Relaxed surfaces of W2TeSe3 (R3m)

Miller indices refer to the conventional cell with roughly a = 6.7 Å, c = 20.2 Å. A slab's termination, or an adsorbate's site, needn't be the most stable one. Unless it was free, the lattice is the bulk crystal's, which may come from another functional.

A (0001) slab (12 Se, 4 Te and 8 W atoms), relaxed in r2SCAN+rVV10 with the first 8 atoms held:
24
Lattice="6.7178 0 0 -3.3589 5.8178 0 0 0 25.1892" pbc="T T F"
Se -1.679 2.909 10.866
Se 1.679 2.909 10.866
Se 0 5.817 10.866
Te 0 0 11.045
Te 0 3.879 14.144
Se 1.694 0.978 14.332
Se 5.024 0.978 14.332
Se 3.359 3.862 14.332
Te 0 0 7.368
Se -1.67 2.915 7.559
Se 1.67 2.915 7.559
Se 0 5.806 7.559
W 1.722 0.994 9.207
W 4.996 0.994 9.207
W 3.359 3.829 9.207
W 0 3.879 9.216
W 0 1.889 15.982
W 3.359 1.939 15.992
W -1.723 4.873 15.982
W 1.723 4.873 15.982
Se 1.684 0.972 17.639
Se 5.034 0.972 17.639
Se 3.359 3.873 17.639
Te 0 3.879 17.822

A (11-20) slab (24 Se, 8 Te and 16 W atoms), relaxed in r2SCAN+rVV10:
48
Lattice="7.8056 0 0 2.0241 10.0975 0 0 0 28.1772" pbc="T T F"
Se 6.434 2.408 6.513
Se 3.575 7.392 7.148
W 5.524 4 7.972
Te 1.163 0.717 8.573
Te 8.63 9.454 8.573
W 6.576 2.146 9.122
Se 3.381 4.136 9.105
Se 6.479 5.917 9.115
W 4.021 6.612 9.212
Se 1.993 6.724 10.68
Se 4.953 8.42 10.68
Se 4.829 1.691 10.755
Se 7.844 3.421 10.757
W 2.553 9.172 10.755
W 5.393 4.207 10.855
Se 1.43 0.829 12.306
Se 8.383 9.291 12.301
W 6.841 1.689 12.354
W 3.932 6.757 12.385
Te 3.272 4.144 12.514
Te 6.52 6.005 12.517
W 2.487 9.275 13.982
Se 4.951 1.719 14.077
Se 7.759 3.338 14.09
Se 2.06 6.768 14.1
Se 4.869 8.387 14.087
W 5.378 4.226 14.195
Te 1.605 0.957 15.66
Te 8.187 9.193 15.663
W 6.823 1.708 15.792
W 3.95 6.738 15.823
Se 3.468 4.243 15.877
Se 6.345 5.877 15.872
W 2.502 9.256 17.322
W 5.443 4.123 17.422
Se 1.939 6.74 17.422
Se 4.953 8.47 17.42
Se 4.884 1.675 17.497
Se 7.844 3.371 17.497
W 6.911 1.563 18.965
Se 1.564 0.869 19.062
W 3.685 7.195 19.055
Se 8.296 9.185 19.072
Te 3.715 4.405 19.605
Te 6.078 5.765 19.605
W 2.633 9.049 20.205
Se 6.466 2.343 21.029
Se 3.543 7.457 21.664

A (01-18) slab (30 Se, 10 Te and 20 W atoms), relaxed in r2SCAN+rVV10 with the first 26 atoms held:
60
Lattice="6.7178 0 0 0 16.9285 0 0 0 28.415" pbc="T T F"
W 1.636 3.71 11.978
W 5.082 3.71 11.978
Se 1.665 16.409 12.026
Se 5.053 16.409 12.026
Se 1.68 6.128 12.732
Se 5.038 6.128 12.732
Te 0 13.66 13.021
W 0 1.027 13.165
W 3.359 0.975 13.172
Se 3.359 13.72 13.2
Se 0 3.461 13.897
Te 3.359 3.534 14.061
W 1.723 15.307 14.306
W 4.995 15.307 14.306
Se 1.694 11.077 14.354
Se 5.024 11.077 14.354
Se 1.679 0.797 15.06
Se 5.039 0.797 15.06
Te 3.359 8.328 15.349
Se 0 8.388 15.528
W 0 12.571 15.5
W 3.359 12.624 15.493
Se 3.359 15.058 16.225
Te 0 15.131 16.389
W 1.636 9.975 16.634
W 5.082 9.975 16.634
Se 1.67 10.251 7.693
Se 5.048 10.251 7.693
Te 0 6.964 8.003
Se 3.359 7.184 8.382
W 3.359 10.614 9.52
W 0 10.712 9.537
W 1.53 8.512 9.558
W 5.188 8.512 9.558
Se 1.688 4.717 9.696
Se 5.03 4.717 9.696
Se 1.723 12.243 10.546
Se 4.995 12.243 10.546
Te 3.359 2.046 10.698
W 0 6.297 10.759
W 3.359 6.287 10.771
Se 0 2.116 10.878
Se 3.359 8.899 11.367
Te 0 9.022 11.742
Se 1.657 5.723 16.576
Se 5.061 5.723 16.576
Se 1.684 12.391 17.391
Se 5.034 12.391 17.391
Se 3.359 3.011 17.727
W 0 7.224 17.787
W 3.359 7.183 17.799
Te 0 2.692 18.1
Se 0 9.67 18.544
Te 3.359 9.747 18.713
W 1.819 4.633 18.822
W 4.899 4.633 18.822
Se 1.662 6.989 19.69
Se 5.056 6.989 19.69
Te 0 3.704 20.647
Se 3.359 4.31 20.765

A (10-17) slab (30 Se, 10 Te and 20 W atoms), relaxed in r2SCAN+rVV10 with the first 26 atoms held:
60
Lattice="6.7178 0 0 -3.3589 15.1711 0 0 0 29.5575" pbc="T T F"
W 1.636 4.314 12.307
W 5.082 4.314 12.307
Se -1.679 8.547 12.565
Se 1.679 8.547 12.565
Se 1.694 1.858 12.924
Se 5.024 1.858 12.924
W 0 6.946 13.604
W 3.359 6.984 13.64
Te 0 11.231 13.704
Se 3.359 11.151 13.865
Se 0 4.483 14.234
Te 3.359 4.384 14.395
W -1.723 9.519 14.905
W 1.723 9.519 14.905
Se -1.68 13.753 15.163
Se 1.68 13.753 15.163
Se 1.665 7.063 15.521
Se 5.053 7.063 15.521
W 0 12.19 16.237
W 3.359 12.151 16.202
Te 0 1.265 16.301
Se 3.359 1.186 16.462
Se 3.359 9.689 16.831
Te 0 9.59 16.992
W -1.636 14.725 17.502
W 1.636 14.725 17.502
Se -1.684 13.219 7.637
Se 1.684 13.219 7.637
Te 0 1.319 8.152
Se 3.359 1.093 8.495
W 3.359 12.684 9.455
W 0 12.753 9.454
W -1.809 14.857 9.598
W 1.809 14.857 9.598
Se 1.686 3.453 9.969
Se 5.032 3.453 9.969
Se -1.654 11.15 10.473
Se 1.654 11.15 10.473
W 0 1.817 10.946
W 3.359 1.826 10.946
Te 3.359 6.046 11.115
Se 0 5.964 11.276
Se 0 14.36 11.397
Te 3.359 14.231 11.746
Se 1.692 3.79 17.683
Se 5.025 3.79 17.683
Se -1.69 12.273 18.121
Se 1.69 12.273 18.121
W 3.359 2.22 18.788
W 0 2.255 18.82
Se 0 6.391 18.946
Te 3.359 6.713 19.331
Se 0 14.915 19.422
Te 3.359 14.823 19.591
W 1.545 4.744 19.993
W 5.173 4.744 19.993
Se 1.703 2.344 20.713
Se 5.015 2.344 20.713
Te 3.359 5.606 21.847
Se 0 4.978 21.939
